Relaxed structures: Si0.25Ge0.625Sn0.125/Si0.75Ge0.25 on Si0.75Ge0.25(001)

Each layer is strained to the substrate's lattice, and an alloy is one quasirandom cell.

A superlattice of the two layers (Ge44Si47Sn5), relaxed in r2SCAN:
96
Lattice="7.7584 0 0 0 7.7584 0 0 0 34.0252" pbc="T T T"
Ge 3.875 3.895 0.727
Ge 0.141 7.72 0.717
Ge 3.735 7.754 0.681
Ge 0.001 3.926 0.762
Ge 1.948 3.919 2.2
Ge 5.808 3.921 2.213
Si 1.95 7.733 2.245
Sn 5.808 7.726 2.176
Ge 1.937 1.947 3.61
Si 1.956 5.824 3.636
Ge 5.814 2.018 3.671
Ge 5.801 5.752 3.795
Ge 0 1.978 5.078
Ge 3.872 1.978 5.082
Ge 0.075 5.802 5.123
Ge 3.798 5.801 5.174
Ge 0.089 0.038 6.514
Si 3.787 0.059 6.473
Si 3.868 3.839 6.557
Ge 7.752 3.862 6.597
Si 1.986 0.163 7.929
Ge 1.981 3.733 7.952
Ge 5.759 3.871 8.046
Sn 5.772 7.749 8.045
Sn 2.015 5.846 9.352
Si 1.986 1.933 9.48
Si 5.703 5.716 9.532
Ge 5.795 2.015 9.635
Ge 0.088 1.973 10.965
Si 3.816 1.956 10.971
Sn 7.687 5.785 11.048
Ge 3.916 5.772 11.051
Ge 3.791 0.032 12.384
Ge 0.111 0.11 12.493
Ge 3.854 3.817 12.488
Ge 0.024 3.767 12.596
Si 1.976 7.743 13.929
Sn 5.8 0.054 13.973
Ge 5.796 3.804 13.978
Ge 1.967 3.878 14.015
Ge 1.974 1.881 15.394
Ge 5.823 5.723 15.445
Si 1.95 5.857 15.355
Ge 5.797 2.017 15.581
Ge 0.058 5.813 16.838
Ge 3.834 5.812 16.835
Ge 0.057 1.936 16.898
Ge 3.829 1.94 16.948
Si 0.078 3.888 18.263
Si 3.809 3.905 18.276
Si 0.014 7.742 18.277
Si 3.872 7.727 18.279
Si 5.816 0 19.61
Ge 5.823 3.871 19.575
Si 1.948 7.737 19.641
Si 1.942 3.896 19.684
Si 1.97 1.926 20.982
Si 5.791 1.921 20.965
Si 1.942 5.829 21.034
Ge 5.821 5.832 21.03
Ge 7.754 1.928 22.333
Si 3.885 1.952 22.355
Si 0.027 5.827 22.391
Si 3.856 5.802 22.402
Si 3.859 3.866 23.74
Ge 3.884 0.009 23.771
Ge 0.024 3.889 23.766
Ge 7.757 7.745 23.799
Si 1.972 3.85 25.143
Si 1.947 0.028 25.166
Si 5.814 -0.001 25.187
Ge 5.787 3.88 25.165
Si 1.947 1.941 26.521
Si 5.814 1.917 26.544
Ge 1.95 5.818 26.524
Si 5.811 5.842 26.549
Si 0.007 1.937 27.874
Si 3.875 1.931 27.888
Si 3.901 5.83 27.916
Si 7.738 5.824 27.904
Si 0.009 3.871 29.225
Si 3.871 3.875 29.224
Si 0.005 0.012 29.253
Si 3.875 0.008 29.263
Si 1.939 0.003 30.618
Si 5.819 0.035 30.602
Si 1.941 3.879 30.564
Ge 5.817 3.851 30.622
Si 1.961 1.967 31.936
Si 1.939 5.793 31.936
Si 5.797 1.907 32.018
Ge 5.82 5.862 32.012
Si 3.847 1.951 33.342
Si 0.057 5.814 33.34
Si 3.824 5.815 33.334
Ge 0.031 1.952 33.354
